Relaxed crystal structures

CsOH (Pnma), relaxed in r2SCAN:
{"group": "Pnma", "cell": {"a": 4.502, "b": 4.33, "c": 11.417}, "sites": [["Cs", "4c", 0.2471, 0.25, 0.1117], ["O", "4c", 0.221, 0.25, 0.8439], ["H", "4c", 0.3762, 0.25, 0.7849]]}

RbOH (Pnma), relaxed in r2SCAN:
{"group": "Pnma", "cell": {"a": 4.221, "b": 4.12, "c": 10.834}, "sites": [["Rb", "4c", 0.2461, 0.25, 0.112], ["O", "4c", 0.2299, 0.25, 0.8503], ["H", "4c", 0.3859, 0.25, 0.7844]]}

NaOH (Pnma), relaxed in r2SCAN:
{"group": "Pnma", "cell": {"a": 3.352, "b": 3.438, "c": 10.289}, "sites": [["Na", "4c", 0.2544, 0.25, 0.0959], ["O", "4c", 0.2208, 0.25, 0.8716], ["H", "4c", 0.3688, 0.25, 0.7907]]}

BaO2 (Pnma), relaxed in r2SCAN:
{"group": "Pnma", "cell": {"a": 8.6, "b": 5.367, "c": 4.332}, "sites": [["Ba", "4c", 0.3763, 0.25, 0.8393], ["O", "4c", 0.1876, 0.25, 0.3986], ["O", "4c", 0.0707, 0.25, 0.1518]]}

KNaO (Pnma), relaxed in r2SCAN:
{"group": "Pnma", "cell": {"a": 6.723, "b": 3.967, "c": 7.06}, "sites": [["K", "4c", 0.0219, 0.25, 0.6774], ["Na", "4c", 0.1433, 0.25, 0.0765], ["O", "4c", 0.2888, 0.25, 0.3944]]}

RbOH (Pnma), relaxed in r2SCAN:
{"group": "Pnma", "cell": {"a": 8.051, "b": 4.164, "c": 5.997}, "sites": [["Rb", "4c", 0.163, 0.25, 0.1552], ["O", "4c", 0.087, 0.25, 0.7038], ["H", "4c", 0.0129, 0.25, 0.5778]]}

NaOH (Pnma), relaxed in r2SCAN:
{"group": "Pnma", "cell": {"a": 6.558, "b": 3.45, "c": 5.27}, "sites": [["Na", "4c", 0.1521, 0.25, 0.1535], ["O", "4c", 0.1049, 0.25, 0.7187], ["H", "4c", 0.0037, 0.25, 0.5865]]}

RbHS (Pnma), relaxed in r2SCAN:
{"group": "Pnma", "cell": {"a": 8.985, "b": 5.13, "c": 6.909}, "sites": [["Rb", "4c", 0.1345, 0.25, 0.1972], ["S", "4c", 0.1158, 0.25, 0.7041], ["H", "4c", 0.9904, 0.25, 0.5979]]}

RbOH (Pnma), relaxed in r2SCAN:
{"group": "Pnma", "cell": {"a": 6, "b": 4.476, "c": 7.725}, "sites": [["Rb", "4c", 0.251, 0.25, 0.5835], ["O", "4c", 0.9742, 0.25, 0.2525], ["H", "4c", 0.135, 0.25, 0.2505]]}

RbOH (Pnma), relaxed in PBE0:
{"group": "Pnma", "cell": {"a": 6.105, "b": 4.491, "c": 7.75}, "sites": [["Rb", "4c", 0.2506, 0.25, 0.5834], ["O", "4c", 0.9661, 0.25, 0.2528], ["H", "4c", 0.1236, 0.25, 0.2505]]}

CsOH (Pnma), relaxed in PBE0:
{"group": "Pnma", "cell": {"a": 6.437, "b": 4.774, "c": 8.206}, "sites": [["Cs", "4c", 0.2505, 0.25, 0.5832], ["O", "4c", 0.9595, 0.25, 0.2561], ["H", "4c", 0.1085, 0.25, 0.2506]]}

CsOH (Pnma), relaxed in r2SCAN:
{"group": "Pnma", "cell": {"a": 6.228, "b": 4.773, "c": 8.225}, "sites": [["Cs", "4c", 0.2513, 0.25, 0.5837], ["O", "4c", 0.9702, 0.25, 0.2541], ["H", "4c", 0.125, 0.25, 0.2509]]}
